Relaxed structures: I4/mmm CaO2(001) on P21/c La2SiO5(100)

5 cells of CaO2(001) on 1 of La2SiO5(100), with [2-10] along [001]; the film is strained by +2.5% and −4.2% in the plane and +1.1% along its normal. The learned potential PET-MAD placed the film on the substrate, for up to three pairs of terminations. DFT then relaxed up to 6 Å on each side of the interface, with the rest of the substrate held and the rest of the film rigid, and the same atoms of each slab alone.

The strained slab of I4/mmm CaO2(001) alone (30 Ca and 60 O atoms), relaxed in r2SCAN+rVV10:
90
Lattice="7.0117 0 0 0 7.5015 0 0 0 32" pbc="T T F"
O 2.525 1.062 6.877
O 5.33 2.562 6.877
O 1.122 4.062 6.877
O 3.927 5.562 6.877
O 6.732 7.063 6.877
Ca 4.615 0.276 7.684
Ca 0.408 1.776 7.685
Ca 3.212 3.277 7.684
Ca 6.017 4.777 7.685
Ca 1.81 6.277 7.685
O 2.505 1.011 8.382
O 5.309 2.511 8.382
O 1.103 4.011 8.382
O 3.907 5.512 8.383
O 6.712 7.012 8.382
O 4.679 0.436 10.235
O 0.472 1.937 10.235
O 3.277 3.437 10.235
O 6.082 4.937 10.235
O 1.874 6.438 10.235
Ca 2.534 1.08 10.959
Ca 5.339 2.58 10.961
Ca 1.132 4.08 10.961
Ca 3.937 5.581 10.959
Ca 6.741 7.08 10.962
O 4.598 0.226 11.712
O 0.391 1.726 11.712
O 3.195 3.226 11.712
O 6 4.726 11.712
O 1.793 6.227 11.712
O 2.495 0.976 13.558
O 5.299 2.476 13.558
O 1.092 3.977 13.558
O 3.897 5.477 13.558
O 6.702 6.977 13.558
Ca 4.599 0.226 14.312
Ca 0.392 1.726 14.312
Ca 3.196 3.227 14.312
Ca 6.001 4.727 14.312
Ca 1.794 6.227 14.312
O 2.494 0.976 15.066
O 5.299 2.476 15.066
O 1.092 3.976 15.066
O 3.896 5.477 15.066
O 6.701 6.977 15.066
O 4.598 0.226 16.912
O 0.391 1.726 16.912
O 3.196 3.226 16.912
O 6 4.727 16.912
O 1.793 6.227 16.912
Ca 2.495 0.976 17.666
Ca 5.3 2.476 17.666
Ca 1.093 3.977 17.666
Ca 3.897 5.477 17.666
Ca 6.702 6.977 17.666
O 4.598 0.226 18.42
O 0.391 1.726 18.42
O 3.195 3.226 18.42
O 6 4.726 18.42
O 1.793 6.227 18.42
O 2.495 0.976 20.266
O 5.299 2.476 20.266
O 1.092 3.977 20.266
O 3.897 5.477 20.266
O 6.702 6.977 20.266
Ca 4.595 0.222 21.003
Ca 0.388 1.722 21.003
Ca 3.192 3.223 21.003
Ca 5.997 4.723 21.003
Ca 1.79 6.223 21.003
O 2.489 0.972 21.767
O 5.293 2.473 21.767
O 1.086 3.973 21.767
O 3.891 5.473 21.767
O 6.696 6.973 21.767
O 4.603 0.223 23.643
O 0.396 1.723 23.643
O 3.2 3.224 23.643
O 6.005 4.724 23.643
O 1.798 6.224 23.643
Ca 2.497 0.967 24.335
Ca 5.302 2.467 24.335
Ca 1.095 3.968 24.335
Ca 3.9 5.468 24.335
Ca 6.704 6.968 24.335
O 4.598 0.211 25.155
O 0.391 1.711 25.155
O 3.196 3.211 25.155
O 6.001 4.712 25.155
O 1.794 6.212 25.155
